Relaxed structures: R3m BaTiO3(11-20) on Cmcm KCuO2(110)

3 cells of BaTiO3(11-20) on 2 of KCuO2(110), with [1-102] along [001]; the film is strained by +3.0% and −4.6% in the plane and +0.2% along its normal. The learned potential PET-MAD placed the film on the substrate, for up to three pairs of terminations. DFT then relaxed up to 6 Å on each side of the interface, with the rest of the substrate held and the rest of the film rigid, and the same atoms of each slab alone.

The strained slab of R3m BaTiO3(11-20) alone (21 Ba, 63 O and 21 Ti atoms), relaxed in r2SCAN+rVV10:
105
Lattice="5.4063 0 0 0 12.3629 0 0 0 33.6" pbc="T T F"
O 2.568 0.744 7.141
O 2.567 4.865 7.14
O 2.565 8.985 7.14
Ba 3.887 2.741 8.089
Ba 3.886 6.861 8.088
Ba 3.886 10.982 8.085
Ti 1.382 0.606 8.431
O 1.128 2.851 8.358
Ti 1.382 4.727 8.431
O 1.128 6.971 8.358
Ti 1.382 8.847 8.432
O 1.129 11.094 8.357
O 5.119 0.775 9.59
O 5.119 4.896 9.59
O 5.118 9.017 9.588
O 2.488 0.723 9.849
O 2.488 4.843 9.849
O 2.487 8.964 9.849
Ti 3.992 0.567 11.118
O 3.947 2.866 11.108
Ti 3.992 4.689 11.118
O 3.947 6.987 11.107
Ti 3.992 8.81 11.118
O 3.947 11.107 11.108
Ba 1.246 2.714 11.155
Ba 1.246 6.835 11.155
Ba 1.246 10.957 11.155
O 5.326 0.731 12.505
O 5.326 4.852 12.505
O 5.326 8.973 12.505
O 2.619 0.749 12.57
O 2.619 4.87 12.57
O 2.619 8.991 12.57
Ti 1.258 0.584 13.947
Ti 1.258 4.705 13.947
Ti 1.258 8.826 13.947
Ba 3.979 2.712 13.957
O 1.294 2.86 13.965
Ba 3.979 6.833 13.957
O 1.294 6.981 13.965
Ba 3.979 10.954 13.957
O 1.294 11.102 13.965
O 2.635 0.73 15.399
O 5.338 0.733 15.376
O 2.635 4.851 15.399
O 5.338 4.854 15.376
O 2.635 8.972 15.399
O 5.338 8.975 15.376
Ti 3.961 0.584 16.78
Ba 1.276 2.712 16.79
O 3.997 2.86 16.798
Ti 3.961 4.705 16.78
Ba 1.276 6.833 16.79
O 3.997 6.981 16.798
Ti 3.961 8.826 16.78
Ba 1.276 10.954 16.79
O 3.997 11.102 16.798
O 2.635 0.733 18.209
O 5.338 0.73 18.233
O 2.635 4.854 18.209
O 5.338 4.851 18.233
O 2.635 8.975 18.209
O 5.338 8.972 18.233
Ti 1.258 0.584 19.613
Ba 3.979 2.712 19.623
O 1.294 2.86 19.631
Ti 1.258 4.705 19.613
Ba 3.979 6.833 19.623
O 1.294 6.981 19.631
Ti 1.258 8.826 19.613
Ba 3.979 10.954 19.623
O 1.294 11.102 19.631
O 5.338 0.733 21.042
O 5.338 4.854 21.042
O 5.338 8.975 21.042
O 2.635 0.73 21.066
O 2.635 4.851 21.066
O 2.635 8.972 21.066
Ba 1.28 2.701 22.427
Ba 1.28 6.822 22.427
Ba 1.28 10.943 22.427
Ti 4.019 0.561 22.469
O 3.987 2.858 22.476
Ti 4.019 4.682 22.469
O 3.987 6.979 22.476
Ti 4.019 8.803 22.469
O 3.987 11.1 22.476
O 2.54 0.717 23.762
O 2.54 4.838 23.762
O 2.54 8.959 23.762
O 5.166 0.774 23.987
O 5.166 4.895 23.987
O 5.166 9.016 23.987
Ti 1.412 0.588 25.16
O 1.154 2.847 25.244
Ti 1.412 4.709 25.16
O 1.154 6.968 25.244
Ti 1.412 8.83 25.16
O 1.154 11.089 25.244
Ba 3.917 2.725 25.505
Ba 3.917 6.846 25.505
Ba 3.917 10.967 25.505
O 2.582 0.743 26.468
O 2.582 4.864 26.468
O 2.582 8.985 26.468
